Relaxed structures from a DFT study of these cases:
- bis(cyclopentadienyl)dihydridomolybdenum adsorbed on a full inhibitor layer of acetylacetone (enol) (bound by Hacac + NH2* → C5H7O2* + NH3; 3.4 per nm²) on amorphous Si3N4 with 4.3 NH2 and 4.3 NH per nm²
- the reaction [C5H7O2]* + MoCp2H2 → H* + [C5H7O2]MoH(C5H5)2 (MoCp2H2 = bis(cyclopentadienyl)dihydridomolybdenum) at a full inhibitor layer of acetylacetone (enol) (bound by Hacac + NH2* → C5H7O2* + NH3; 3.4 per nm²) on amorphous Si3N4 with 4.3 NH2 and 4.3 NH per nm²
- the reaction N-H* + MoCp2H2 → N-MoH(C5H5)2* + H2 (MoCp2H2 = bis(cyclopentadienyl)dihydridomolybdenum) at a full inhibitor layer of acetylacetone (enol) (bound by Hacac + NH2* → C5H7O2* + NH3; 3.4 per nm²) on amorphous Si3N4 with 4.3 NH2 and 4.3 NH per nm²
- the reaction N-H* + MoCp2H2 → N-MoH2(C5H5)* + CpH (MoCp2H2 = bis(cyclopentadienyl)dihydridomolybdenum) at a full inhibitor layer of acetylacetone (enol) (bound by Hacac + NH2* → C5H7O2* + NH3; 3.4 per nm²) on amorphous Si3N4 with 4.3 NH2 and 4.3 NH per nm²
- bis(cyclopentadienyl)dihydridomolybdenum adsorbed on a full inhibitor layer of acetylacetone (enol) (bound by Hacac + NH2* → C5H7O2* + NH3; 3.4 per nm²), less one molecule per cell, on amorphous Si3N4 with 4.3 NH2 and 4.3 NH per nm²
- the reaction N-H* + MoCp2H2 → N-MoH2(C5H5)* + CpH (MoCp2H2 = bis(cyclopentadienyl)dihydridomolybdenum) at a full inhibitor layer of acetylacetone (enol) (bound by Hacac + NH2* → C5H7O2* + NH3; 3.4 per nm²), less one molecule per cell, on amorphous Si3N4 with 4.3 NH2 and 4.3 NH per nm²
- the reaction N-H* + MoCp2H2 → N-MoH(C5H5)2* + H2 (MoCp2H2 = bis(cyclopentadienyl)dihydridomolybdenum) at a full inhibitor layer of acetylacetone (enol) (bound by Hacac + NH2* → C5H7O2* + NH3; 3.4 per nm²), less one molecule per cell, on amorphous Si3N4 with 4.3 NH2 and 4.3 NH per nm²
- the reaction [C5H7O2]* + MoCp2H2 → H* + [C5H7O2]MoH(C5H5)2 (MoCp2H2 = bis(cyclopentadienyl)dihydridomolybdenum) at a full inhibitor layer of acetylacetone (enol) (bound by Hacac + NH2* → C5H7O2* + NH3; 3.4 per nm²), less one molecule per cell, on amorphous Si3N4 with 4.3 NH2 and 4.3 NH per nm²

They can include metastable forms and reference structures, such as a clean host or a free molecule. Learned potentials proposed many of the starting structures, and made any amorphous part.

A slab (C25H55MoN43O6Si31), relaxed in r2SCAN+rVV10 with the first 39 atoms held:
161
Lattice="10.7284 0 0 0.5929 10.8538 0 0 0 30" pbc="T T F"
H 2.188 4.547 6
H 5.754 2.33 6.18
H 10.494 4.261 6.169
H 3.997 7.335 6.398
H 6.981 8.052 6.418
H 3.483 2.948 6.589
H 6.258 10.457 6.727
H 5.228 4.859 6.786
Si 1.007 4.577 6.898
H 1.956 8.568 7.009
H 10.335 1.802 7.178
N 3.734 6.919 7.282
Si 5.192 1.868 7.478
N 3.711 2.662 7.536
N 8.811 6.255 7.483
H 2.967 10.382 7.474
N 5.474 0.144 7.553
H 8.732 0.884 7.606
H 11.187 8.916 7.608
N 0.959 6.191 7.706
Si 7.428 7.49 7.714
N 8.138 0.096 7.828
Si 4.791 5.75 7.882
Si 2.231 7.385 7.867
N 10.335 8.554 8.019
N 1.193 3.546 8.275
Si 10.277 6.88 8.401
N 3.258 10.443 8.433
Si 10.619 2.415 8.501
N 6.178 6.616 8.522
Si 6.697 0.455 8.707
N 6.376 2.136 8.839
Si 2.889 3.427 8.774
Si 9.291 9.658 8.783
Si 8.696 4.95 8.914
N 7.897 8.588 8.904
N 9.094 3.269 8.985
N 3.942 4.813 9.137
N 2.371 7.853 9.543
N 0.548 1.137 9.547
Si 2.266 0.796 9.614
Si 3.491 9.26 9.631
Si 7.499 3.025 9.842
N 9.781 5.976 9.791
N 7.275 4.739 9.894
N 3.064 2.271 10.01
N 4.986 8.625 10.005
Si 6.643 8.923 10.038
Si 6.426 6.197 10.217
N 7.106 10.534 10.337
N 9.651 10.541 10.298
Si 3.935 5.088 10.829
N 3.431 10.561 10.805
Si 10.534 0.267 10.879
Si 1.972 7.073 11.104
N 7.037 7.59 11.103
N 2.314 5.343 11.313
N 5.017 6.284 11.25
Si 10.019 5.765 11.449
N 7.793 2.447 11.454
Si 8.436 10.362 11.499
Si 3.658 2.449 11.631
N 4.64 3.787 11.607
Si 4.722 7.948 11.626
N 0.98 9.687 11.598
N 0.387 7.055 11.737
N 10.502 4.123 11.798
N 3.049 7.994 12.138
N 4.736 1.267 12.239
N 10.494 1.363 12.242
Si 9.426 2.769 12.291
Si 1.417 4.239 12.334
N 8.987 8.878 12.31
Si 4.381 10.707 12.26
Si 10.654 8.578 12.406
Si 6.46 1.755 12.549
H 5.138 3.978 12.475
N 8.708 6.035 12.538
Si 7.959 7.543 12.514
N 2.211 2.715 12.609
N 5.264 9.282 12.596
Si 2.148 9.361 12.837
N 7.386 0.372 12.898
Si 1.261 1.375 13.198
N 2.937 10.838 13.309
H 8.911 5.63 13.449
H 5.799 9.286 13.457
H 7.771 10.645 13.706
N 6.202 2.875 13.816
H 3.655 6.093 13.803
N 9.059 3.117 13.932
O 1.191 4.916 13.856
N 0.876 8.783 13.857
O 7.183 7.844 13.956
H 6.343 5.348 14.07
H 7.06 3.25 14.212
H 9.646 3.812 14.384
H 3.764 4.437 14.399
H 9.002 2.302 14.528
H 5.558 2.569 14.533
C 3.399 5.439 14.643
H 0.985 8.069 14.566
O 0.695 1.595 14.746
C 1.925 5.432 14.827
H 10.25 10.764 14.792
C 6.658 5.769 15.027
C 6.593 7.244 14.986
H 7.692 5.457 15.204
O 6.32 10.212 15.203
H 3.338 1.658 15.354
O 9.787 5.635 15.371
H 3.901 5.807 15.534
H 6.046 5.36 15.826
C 9.812 10.78 15.787
H 8.702 0.882 15.912
C 1.31 1.347 15.917
C 1.332 5.939 15.946
H 9.075 9.983 15.888
H 2.504 3.097 15.965
C 5.975 7.98 15.953
C 5.851 9.42 16.031
C 2.626 2.019 16.106
C 10.633 6.016 16.186
H 6.668 1.679 16.378
H 1.989 6.331 16.714
H 5.53 7.41 16.759
H 4.024 10.122 16.83
C 0.754 0.571 16.876
C 10.843 10.642 16.871
H 3.031 1.825 17.097
C 6.787 2.478 17.095
C 5.047 9.953 17.187
H 4.722 3.314 17.259
H 4.86 0.056 17.522
C 5.76 3.357 17.547
C 10.201 6.625 17.49
H 10.405 7.702 17.489
H 8.975 2.454 17.609
H 9.133 6.47 17.631
C 7.997 2.89 17.748
H 1.326 0.457 17.79
O 10.638 9.877 17.814
H 4.996 9.255 18.023
H 10.761 6.203 18.327
C 6.317 4.282 18.463
C 7.701 4.003 18.603
H 7.759 10.077 18.715
H 5.775 5.05 18.989
H 5 1.717 19.069
H 8.4 4.549 19.215
Mo 6.613 2.132 19.331
H 9.228 0.746 19.482
C 7.752 10.772 19.54
C 8.258 0.738 19.951
H 5.751 3.084 20.416
H 5.717 10.545 20.421
C 6.1 0.146 20.457
C 7.866 1.479 21.111
C 6.528 1.098 21.414
H 8.479 2.151 21.688
H 5.934 1.48 22.228

A slab (C25H55MoN43O6Si31), relaxed in r2SCAN+rVV10 with the first 39 atoms held:
161
Lattice="10.7284 0 0 0.5929 10.8538 0 0 0 30" pbc="T T F"
H 2.188 4.547 6
H 5.754 2.33 6.18
H 10.494 4.261 6.169
H 3.997 7.335 6.398
H 6.981 8.052 6.417
H 3.483 2.948 6.589
H 6.258 10.457 6.727
H 5.228 4.859 6.786
Si 1.007 4.577 6.898
H 1.956 8.568 7.009
H 10.335 1.802 7.178
N 3.734 6.919 7.282
Si 5.192 1.868 7.478
N 3.711 2.662 7.536
N 8.811 6.255 7.483
H 2.967 10.382 7.474
N 5.474 0.144 7.553
H 8.732 0.884 7.606
H 11.187 8.916 7.608
N 0.959 6.191 7.706
Si 7.428 7.49 7.714
N 8.138 0.096 7.828
Si 4.791 5.75 7.882
Si 2.231 7.385 7.867
N 10.335 8.554 8.019
N 1.193 3.546 8.275
Si 10.277 6.88 8.401
N 3.258 10.443 8.433
Si 10.619 2.415 8.501
N 6.178 6.616 8.522
Si 6.697 0.455 8.707
N 6.376 2.136 8.839
Si 2.889 3.427 8.774
Si 9.291 9.658 8.783
Si 8.696 4.95 8.914
N 7.897 8.588 8.904
N 9.094 3.269 8.985
N 3.942 4.813 9.137
N 2.371 7.853 9.543
N 0.551 1.139 9.548
Si 2.269 0.797 9.614
Si 3.492 9.26 9.63
Si 7.498 3.024 9.845
N 9.781 5.976 9.79
N 7.276 4.739 9.896
N 3.066 2.272 10.012
N 4.987 8.624 10.002
Si 6.643 8.923 10.038
Si 6.425 6.196 10.216
N 7.107 10.535 10.337
N 9.653 10.55 10.295
Si 3.934 5.087 10.831
N 3.437 10.561 10.802
Si 10.537 0.268 10.877
Si 1.974 7.073 11.104
N 7.036 7.589 11.101
N 5.016 6.283 11.249
N 2.315 5.342 11.321
Si 10.021 5.764 11.447
N 7.789 2.446 11.458
Si 8.438 10.368 11.496
Si 3.657 2.45 11.635
N 4.641 3.787 11.609
Si 4.725 7.948 11.624
N 0.985 9.685 11.587
N 0.39 7.054 11.736
N 10.497 4.119 11.793
N 3.051 7.996 12.137
N 4.736 1.268 12.245
N 10.496 1.36 12.245
Si 9.424 2.764 12.291
Si 1.41 4.238 12.337
N 8.993 8.882 12.294
Si 4.382 10.707 12.259
Si 10.657 8.58 12.396
H 5.142 3.978 12.475
N 8.716 6.041 12.541
Si 7.966 7.549 12.506
Si 6.458 1.752 12.563
N 2.209 2.719 12.611
N 5.266 9.282 12.594
Si 2.149 9.363 12.833
N 7.388 0.369 12.901
Si 1.262 1.375 13.203
N 2.939 10.837 13.303
H 5.816 9.291 13.445
H 8.94 5.656 13.457
H 7.789 10.641 13.712
N 6.205 2.866 13.831
N 0.872 8.793 13.85
N 9.059 3.089 13.938
O 1.146 4.912 13.86
H 6.195 5.435 13.869
H 3.569 6.224 13.882
O 7.208 7.871 13.952
H 7.059 3.26 14.217
H 9.643 3.79 14.387
H 3.72 4.53 14.358
H 9.039 2.261 14.519
H 5.525 2.623 14.538
H 0.965 8.1 14.581
C 3.328 5.502 14.67
O 0.725 1.589 14.76
C 1.855 5.442 14.842
C 6.539 5.764 14.852
C 6.542 7.238 14.915
H 10.246 10.69 14.908
H 7.562 5.402 14.974
O 6.325 10.196 15.23
H 3.43 1.636 15.251
O 9.696 5.561 15.405
H 5.93 5.317 15.632
H 3.816 5.808 15.591
H 2.604 3.098 15.797
C 1.424 1.335 15.89
C 5.915 7.946 15.894
C 9.937 10.795 15.948
C 2.733 2.033 15.999
C 1.241 5.921 15.965
C 5.835 9.385 16.023
H 9.003 0.968 16.098
C 10.545 5.935 16.223
H 9.121 10.107 16.164
H 6.724 1.797 16.33
H 8.183 4.037 16.694
H 1.885 6.331 16.734
H 5.429 7.355 16.66
C 0.962 0.509 16.852
C 11.087 10.522 16.874
H 3.182 1.913 16.982
H 3.981 9.67 17.036
H 5.054 3.441 17.125
C 5.042 9.881 17.207
H 4.577 0.102 17.318
C 7.07 2.191 17.274
C 7.834 3.37 17.469
C 10.114 6.465 17.561
H 10.296 7.546 17.6
H 1.603 0.37 17.715
H 6.217 5.085 17.743
H 9.052 6.273 17.713
O 11.03 9.609 17.695
H 2.909 4.331 17.94
H 5.33 9.363 18.125
H 10.704 6.021 18.367
C 6.822 1.603 18.536
Mo 5.838 3.692 18.599
H 6.285 0.686 18.712
H 4.409 6.406 18.703
C 3.594 4.34 18.774
C 8.08 3.525 18.869
C 4.391 5.437 19.175
H 8.685 4.291 19.326
C 7.448 2.423 19.525
H 3.365 2.286 19.621
C 3.86 3.243 19.64
C 5.172 5.051 20.299
H 7.469 2.224 20.584
C 4.835 3.688 20.592
H 5.847 5.684 20.85
H 5.22 3.107 21.413

A slab (C15H43N43O6Si31), relaxed in r2SCAN+rVV10 with the first 39 atoms held:
138
Lattice="10.7284 0 0 0.5929 10.8538 0 0 0 27.5" pbc="T T F"
H 2.188 4.547 6
H 5.754 2.33 6.18
H 10.494 4.261 6.169
H 3.997 7.335 6.398
H 6.981 8.052 6.417
H 3.483 2.948 6.589
H 6.258 10.457 6.727
H 5.228 4.859 6.786
Si 1.007 4.577 6.898
H 1.956 8.568 7.009
H 10.335 1.802 7.178
N 3.734 6.919 7.282
Si 5.192 1.868 7.478
N 3.711 2.662 7.536
N 8.811 6.255 7.483
H 2.967 10.382 7.474
N 5.474 0.144 7.553
H 8.732 0.884 7.605
H 11.187 8.916 7.608
N 0.959 6.191 7.706
Si 7.428 7.49 7.714
N 8.138 0.096 7.828
Si 4.791 5.75 7.882
Si 2.231 7.385 7.867
N 10.335 8.554 8.019
N 1.193 3.546 8.275
Si 10.277 6.88 8.401
N 3.258 10.443 8.433
Si 10.619 2.415 8.501
N 6.178 6.616 8.522
Si 6.697 0.455 8.707
N 6.376 2.136 8.839
Si 2.889 3.427 8.774
Si 9.291 9.658 8.783
Si 8.696 4.95 8.914
N 7.897 8.588 8.904
N 9.094 3.269 8.985
N 3.942 4.813 9.137
N 2.371 7.853 9.543
N 0.536 1.125 9.546
Si 2.256 0.796 9.61
Si 3.486 9.263 9.633
Si 7.5 3.029 9.84
N 9.794 5.966 9.79
N 7.274 4.742 9.889
N 3.063 2.267 10.003
N 4.986 8.641 10.015
Si 6.645 8.922 10.041
Si 6.428 6.2 10.213
N 9.653 10.489 10.319
N 7.111 10.533 10.355
Si 3.938 5.092 10.826
N 3.42 10.566 10.803
Si 10.531 0.248 10.889
Si 1.965 7.07 11.107
N 7.051 7.588 11.091
N 5.016 6.291 11.238
N 2.317 5.34 11.314
N 7.798 2.469 11.452
Si 10.025 5.754 11.454
Si 8.432 10.317 11.526
Si 3.672 2.445 11.616
N 4.655 3.785 11.587
Si 4.7 7.949 11.623
N 0.974 9.682 11.646
N 11.109 7.05 11.746
N 10.518 4.121 11.809
N 3.038 7.984 12.142
N 4.751 1.264 12.228
N 10.506 1.361 12.235
Si 4.393 10.698 12.244
Si 9.439 2.764 12.292
Si 1.431 4.233 12.341
H 5.166 3.984 12.445
Si 10.657 8.56 12.445
N 8.977 8.846 12.387
Si 6.475 1.76 12.546
N 8.72 6.028 12.539
Si 7.925 7.515 12.524
N 2.228 2.706 12.594
N 5.281 9.272 12.599
N 7.367 0.352 12.889
Si 2.158 9.343 12.872
Si 1.279 1.368 13.183
H 8.523 5.312 13.229
N 2.954 10.829 13.313
H 5.271 9.042 13.595
H 7.658 0.065 13.814
N 6.231 2.88 13.818
H 3.735 5.992 13.778
N 9.061 3.133 13.922
O 1.253 4.881 13.896
O 6.98 7.572 13.922
N 0.89 8.753 13.896
H 3.855 4.26 14.111
H 7.088 3.283 14.194
H 9.699 3.769 14.398
H 8.965 2.31 14.516
H 5.579 2.607 14.54
C 3.55 5.221 14.53
H 1.039 8.014 14.571
O 0.73 1.658 14.722
C 2.105 5.172 14.869
H 9.312 6.95 14.976
O 4.367 8.191 15.036
H 9.249 8.714 15.128
C 7.348 7.771 15.186
H 4.161 5.44 15.403
H 3.211 1.035 15.522
C 8.808 7.775 15.481
O 8.994 0.563 15.562
C 1.149 1.279 15.923
O 10.073 4.927 15.984
H 2.763 2.638 16.122
C 1.667 5.416 16.139
C 5.006 8.148 16.088
C 2.577 1.566 16.239
C 6.438 7.984 16.184
C 9.642 0.324 16.578
C 0.315 5.302 16.638
H 8.987 7.686 16.55
C 0.298 0.698 16.809
H 2.429 5.698 16.854
H 6.86 8.061 17.178
H 3.217 8.473 17.218
H 2.837 1.261 17.251
C 4.274 8.293 17.407
H 8.554 10.187 17.468
C 9.582 10.433 17.726
H 0.712 0.448 17.779
H 4.395 7.388 18.01
H 4.693 9.117 17.989
H 10.137 9.518 17.953
C 10.864 5.663 18.101
H 9.804 5.689 18.345
H 0.602 6.624 18.33
H 9.007 0.195 18.629
H 0.626 4.913 18.728

A slab (C25H55MoN43O6Si31), relaxed in r2SCAN+rVV10 with the first 39 atoms held:
161
Lattice="10.7284 0 0 0.5929 10.8538 0 0 0 30" pbc="T T F"
H 2.188 4.547 6
H 5.754 2.33 6.18
H 10.494 4.261 6.169
H 3.997 7.335 6.398
H 6.981 8.052 6.417
H 3.483 2.948 6.589
H 6.258 10.457 6.727
H 5.228 4.859 6.786
Si 1.007 4.577 6.898
H 1.956 8.568 7.009
H 10.335 1.802 7.178
N 3.734 6.919 7.282
Si 5.192 1.868 7.478
N 3.711 2.662 7.536
N 8.811 6.255 7.483
H 2.967 10.382 7.474
N 5.474 0.144 7.553
H 8.732 0.884 7.606
H 11.187 8.916 7.608
N 0.959 6.191 7.706
Si 7.428 7.49 7.714
N 8.138 0.096 7.828
Si 4.791 5.75 7.882
Si 2.231 7.385 7.867
N 10.335 8.554 8.019
N 1.193 3.546 8.275
Si 10.277 6.88 8.401
N 3.258 10.443 8.433
Si 10.619 2.415 8.501
N 6.178 6.616 8.522
Si 6.697 0.455 8.707
N 6.376 2.136 8.839
Si 2.889 3.427 8.774
Si 9.291 9.658 8.783
Si 8.696 4.95 8.914
N 7.897 8.588 8.904
N 9.094 3.269 8.985
N 3.942 4.813 9.137
N 2.371 7.853 9.543
N 0.541 1.127 9.54
Si 2.261 0.797 9.614
Si 3.486 9.265 9.635
N 9.796 5.968 9.784
Si 7.49 3.03 9.852
N 7.273 4.745 9.888
N 3.066 2.271 10.01
N 4.987 8.644 10.016
Si 6.646 8.926 10.039
Si 6.429 6.203 10.214
N 9.65 10.5 10.31
N 7.11 10.534 10.35
Si 3.943 5.087 10.824
N 3.423 10.565 10.808
Si 10.524 0.261 10.879
Si 1.97 7.076 11.101
N 7.04 7.595 11.099
N 5.016 6.29 11.241
N 2.323 5.346 11.311
Si 10.036 5.762 11.442
N 7.771 2.489 11.477
Si 8.431 10.333 11.517
Si 3.673 2.435 11.63
N 4.654 3.783 11.612
Si 4.711 7.955 11.623
N 0.972 9.699 11.639
N 0.386 7.06 11.738
N 10.533 4.126 11.787
N 3.041 7.995 12.133
N 4.754 1.251 12.223
N 10.484 1.384 12.211
Si 9.42 2.787 12.269
Si 1.435 4.231 12.322
Si 4.393 10.696 12.258
Si 10.66 8.572 12.437
N 8.981 8.853 12.372
H 5.067 4.005 12.513
N 8.726 6.026 12.514
Si 7.941 7.516 12.516
Si 6.457 1.763 12.631
N 2.222 2.707 12.605
N 5.276 9.266 12.623
N 7.396 0.363 12.891
Si 2.156 9.358 12.863
Si 1.25 1.369 13.17
H 8.558 5.281 13.189
N 2.946 10.844 13.318
H 3.649 6.093 13.432
H 5.29 9.046 13.624
H 8.218 10.843 13.8
N 9.046 3.309 13.86
H 6.807 3.6 13.911
O 1.26 4.897 13.887
O 7.038 7.566 13.946
N 0.899 8.752 13.882
N 6.177 2.802 13.977
H 3.917 4.514 14.198
H 9.828 3.714 14.372
C 3.533 5.529 14.355
H 8.597 2.635 14.472
H 1.043 8.018 14.563
O 0.588 1.597 14.668
C 2.107 5.433 14.743
H 9.405 6.728 14.854
H 6.297 0.761 15.096
H 4.11 6.023 15.126
H 9.423 8.483 15.136
C 7.486 7.635 15.202
O 4.565 8.351 15.244
H 6.208 5.178 15.362
C 8.953 7.537 15.432
H 3.079 2.06 15.457
O 9.85 10.815 15.718
H 7.719 1.827 15.761
C 1.071 1.53 15.9
H 2.032 3.39 15.932
Mo 6.13 2.18 16.003
C 1.701 5.82 15.996
H 4.383 0.092 16.098
C 2.279 2.352 16.149
C 6.25 4.547 16.234
O 10.384 4.648 16.154
C 5.217 8.054 16.247
C 6.638 7.792 16.258
H 8.433 4.104 16.428
H 9.161 7.375 16.487
H 2.437 6.346 16.59
C 0.493 5.402 16.655
C 10.595 10.812 16.691
C 7.417 3.934 16.75
H 4.103 4.344 16.772
C 0.451 0.796 16.858
H 7.31 10.115 16.855
C 5.136 4.103 16.975
C 4.815 0.365 17.058
H 7 0.931 17.068
H 2.639 2.27 17.17
H 7.098 7.716 17.237
C 6.228 0.052 17.423
H 3.514 8.312 17.519
C 4.532 7.932 17.588
H 0.91 0.799 17.839
C 7.012 3.104 17.845
H 11.052 9.028 17.767
H 9.33 9.454 17.791
C 10.34 9.856 17.844
H 4.522 6.88 17.895
C 5.593 3.209 17.978
C 0.332 5.827 18.1
C 4.079 0.4 18.25
H 3.009 0.515 18.326
H 0.823 6.777 18.318
H 10.003 5.876 18.355
H 5.079 8.487 18.353
H 7.666 2.533 18.486
H 4.982 2.688 18.698
H 0.79 5.064 18.737
H 10.505 10.332 18.813
C 6.829 10.832 18.885
C 4.955 0.2 19.342
H 7.71 10.652 19.484
H 4.657 0.203 20.383

A slab (C20H49MoN43O6Si31), relaxed in r2SCAN+rVV10 with the first 39 atoms held:
150
Lattice="10.7284 0 0 0.5929 10.8538 0 0 0 30" pbc="T T F"
H 2.188 4.547 6
H 5.754 2.33 6.18
H 10.494 4.261 6.169
H 3.997 7.335 6.398
H 6.981 8.052 6.417
H 3.483 2.948 6.589
H 6.258 10.457 6.727
H 5.228 4.859 6.786
Si 1.007 4.577 6.898
H 1.956 8.568 7.009
H 10.335 1.802 7.178
N 3.734 6.919 7.282
Si 5.192 1.868 7.478
N 3.711 2.662 7.536
N 8.811 6.255 7.483
H 2.967 10.382 7.474
N 5.474 0.144 7.553
H 8.732 0.884 7.606
H 11.187 8.916 7.608
N 0.959 6.191 7.706
Si 7.428 7.49 7.714
N 8.138 0.096 7.828
Si 4.791 5.75 7.882
Si 2.231 7.385 7.867
N 10.335 8.554 8.019
N 1.193 3.546 8.275
Si 10.277 6.88 8.401
N 3.258 10.443 8.433
Si 10.619 2.415 8.501
N 6.178 6.616 8.522
Si 6.697 0.455 8.707
N 6.376 2.136 8.839
Si 2.889 3.427 8.774
Si 9.291 9.658 8.783
Si 8.696 4.95 8.914
N 7.897 8.588 8.904
N 9.094 3.269 8.985
N 3.942 4.813 9.137
N 2.371 7.853 9.543
N 0.538 1.122 9.54
Si 2.26 0.798 9.611
Si 3.487 9.264 9.634
Si 7.499 3.028 9.839
N 9.791 5.969 9.789
N 7.273 4.741 9.889
N 3.063 2.274 10.01
N 4.987 8.64 10.011
Si 6.646 8.924 10.042
Si 6.429 6.201 10.212
N 9.651 10.487 10.319
N 7.111 10.535 10.353
Si 3.937 5.092 10.825
N 3.424 10.57 10.804
Si 10.532 0.242 10.883
Si 1.964 7.073 11.105
N 7.052 7.587 11.091
N 5.016 6.291 11.238
N 2.316 5.341 11.314
N 7.796 2.465 11.448
Si 10.024 5.759 11.451
Si 8.429 10.325 11.531
Si 3.664 2.45 11.629
N 4.653 3.79 11.61
Si 4.702 7.951 11.62
N 0.975 9.683 11.65
N 11.108 7.053 11.745
N 10.516 4.122 11.794
N 3.041 7.986 12.136
N 4.747 1.27 12.225
N 10.504 1.363 12.216
Si 4.39 10.704 12.249
Si 9.443 2.759 12.262
Si 1.425 4.231 12.335
N 8.977 8.851 12.39
H 5.099 4.03 12.49
N 8.718 6.03 12.535
Si 7.925 7.519 12.526
Si 10.658 8.563 12.451
Si 6.453 1.756 12.557
N 2.218 2.706 12.602
N 5.288 9.279 12.584
N 7.349 0.352 12.895
Si 2.16 9.341 12.878
Si 1.268 1.361 13.184
H 8.557 5.332 13.25
N 2.953 10.831 13.317
H 3.681 5.947 13.57
H 5.329 9.063 13.577
H 7.653 0.075 13.822
N 6.31 2.861 13.881
N 9.074 3.152 13.9
H 7.273 3.312 13.919
O 1.226 4.875 13.892
O 6.979 7.575 13.923
N 0.898 8.741 13.896
H 3.857 4.317 14.258
H 9.733 3.767 14.376
H 8.941 2.341 14.502
C 3.518 5.34 14.461
H 1.047 8.003 14.572
O 0.65 1.62 14.692
C 2.078 5.296 14.813
H 9.25 6.93 15.007
O 4.35 8.231 15.037
H 9.319 8.701 15.124
C 7.351 7.899 15.164
O 9.074 0.237 15.35
H 4.107 5.765 15.265
C 8.802 7.803 15.483
H 3.105 1.181 15.702
Mo 6.125 2.984 15.802
C 1.016 1.338 15.936
H 5.128 1.658 16.043
H 2.543 2.8 16.044
O 10.117 4.923 16.041
C 5.04 8.548 16.009
H 7.287 1.84 16.121
C 1.649 5.653 16.061
C 6.465 8.321 16.113
C 2.389 1.75 16.301
C 9.56 0.246 16.477
H 5.936 5.756 16.528
C 0.329 5.473 16.615
H 8.952 7.726 16.558
H 2.403 6.069 16.717
C 0.152 0.748 16.802
C 5.979 4.786 17.002
H 3.342 9.395 16.998
H 6.91 8.556 17.072
H 8.198 4.428 17.213
C 4.398 9.223 17.2
H 3.817 4.185 17.25
H 2.603 1.594 17.357
C 4.863 3.959 17.382
C 7.184 4.103 17.403
H 4.898 10.177 17.396
H 8.315 10.49 17.382
C 9.371 10.525 17.642
H 0.493 0.63 17.823
H 9.725 9.511 17.849
C 10.882 5.986 18.031
C 5.392 2.82 18.057
C 6.792 2.911 18.076
H 0.473 7.029 18.104
H 4.515 8.607 18.096
H 9.844 5.89 18.342
H 4.813 1.995 18.439
H 7.464 2.166 18.467
H 8.931 0.253 18.553
H 0.788 5.414 18.714

A slab (C15H43N43O6Si31), relaxed in r2SCAN+rVV10 with the first 39 atoms held:
138
Lattice="10.7284 0 0 0.5929 10.8538 0 0 0 27.5" pbc="T T F"
H 2.188 4.547 6
H 5.754 2.33 6.18
H 10.494 4.261 6.169
H 3.997 7.335 6.398
H 6.981 8.052 6.417
H 3.483 2.948 6.589
H 6.258 10.457 6.727
H 5.228 4.859 6.786
Si 1.007 4.577 6.898
H 1.956 8.568 7.009
H 10.335 1.802 7.178
N 3.734 6.919 7.282
Si 5.192 1.868 7.478
N 3.711 2.662 7.536
N 8.811 6.255 7.483
H 2.967 10.382 7.474
N 5.474 0.144 7.553
H 8.732 0.884 7.605
H 11.187 8.916 7.608
N 0.959 6.191 7.706
Si 7.428 7.49 7.714
N 8.138 0.096 7.828
Si 4.791 5.75 7.882
Si 2.231 7.385 7.867
N 10.335 8.554 8.019
N 1.193 3.546 8.275
Si 10.277 6.88 8.401
N 3.258 10.443 8.433
Si 10.619 2.415 8.501
N 6.178 6.616 8.522
Si 6.697 0.455 8.707
N 6.376 2.136 8.839
Si 2.889 3.427 8.774
Si 9.291 9.658 8.783
Si 8.696 4.95 8.914
N 7.897 8.588 8.904
N 9.094 3.269 8.985
N 3.942 4.813 9.137
N 2.371 7.853 9.543
Si 2.257 0.797 9.61
N 0.536 1.132 9.556
Si 3.485 9.263 9.632
Si 7.501 3.026 9.841
N 9.794 5.966 9.79
N 7.275 4.738 9.894
N 3.065 2.266 10.002
N 4.986 8.641 10.011
Si 6.645 8.918 10.039
Si 6.426 6.198 10.215
N 7.106 10.53 10.346
N 9.652 10.509 10.321
Si 3.932 5.097 10.825
N 3.422 10.567 10.799
Si 10.534 0.257 10.901
Si 1.961 7.078 11.109
N 7.053 7.584 11.087
N 5.013 6.294 11.238
N 2.312 5.347 11.315
N 7.802 2.45 11.454
Si 10.022 5.76 11.456
Si 8.427 10.34 11.516
Si 3.666 2.449 11.617
N 4.65 3.787 11.58
Si 4.7 7.954 11.621
N 0.972 9.684 11.639
N 11.101 7.062 11.743
N 10.517 4.123 11.811
N 3.036 7.993 12.141
N 4.747 1.268 12.234
Si 4.39 10.698 12.24
N 10.507 1.363 12.262
Si 9.444 2.77 12.296
H 5.156 3.993 12.439
Si 1.431 4.24 12.351
Si 10.645 8.571 12.442
N 8.957 8.863 12.389
Si 6.464 1.775 12.543
N 8.717 6.034 12.54
Si 7.914 7.516 12.531
N 2.227 2.712 12.593
N 5.29 9.277 12.597
N 7.4 0.393 12.905
Si 2.153 9.349 12.876
Si 1.288 1.374 13.206
H 8.566 5.332 13.256
N 2.959 10.83 13.302
H 5.22 9.032 13.592
H 7.822 10.665 13.714
N 6.214 2.907 13.803
H 3.706 6.083 13.758
N 9.053 3.182 13.913
O 1.243 4.882 13.896
O 6.954 7.565 13.913
N 0.872 8.78 13.892
H 3.849 4.35 14.084
H 7.026 3.39 14.169
H 9.738 3.729 14.438
H 8.772 2.405 14.497
H 5.516 2.705 14.503
C 3.535 5.307 14.507
H 0.996 8.096 14.628
O 0.807 1.618 14.779
H 9.478 0.1 14.906
C 2.093 5.233 14.859
O 4.318 8.276 14.993
H 9.308 8.424 14.982
H 3.477 1.62 15.121
H 9.126 6.686 15.233
C 7.295 7.771 15.193
H 4.147 5.528 15.379
C 8.739 7.665 15.526
C 1.523 1.213 15.857
C 9.322 0.193 15.983
C 2.867 1.843 16.002
O 10.121 4.803 16.032
H 2.751 2.929 16.065
C 1.655 5.512 16.117
C 4.939 8.206 16.056
H 9.232 1.257 16.212
C 6.374 8.045 16.162
H 9.007 10.519 16.275
C 0.311 5.357 16.637
H 8.924 7.819 16.586
C 1.044 0.312 16.738
C 11.087 10.46 16.728
H 2.405 5.872 16.81
H 3.379 1.483 16.892
H 6.784 8.125 17.161
H 3.128 8.45 17.181
C 4.189 8.29 17.364
O 10.961 9.426 17.378
H 1.707 0.015 17.541
H 4.336 7.372 17.941
C 10.812 5.924 18.016
H 10.954 7.01 17.994
H 4.586 9.103 17.978
H 9.806 5.689 18.355
H 0.815 5.522 18.722
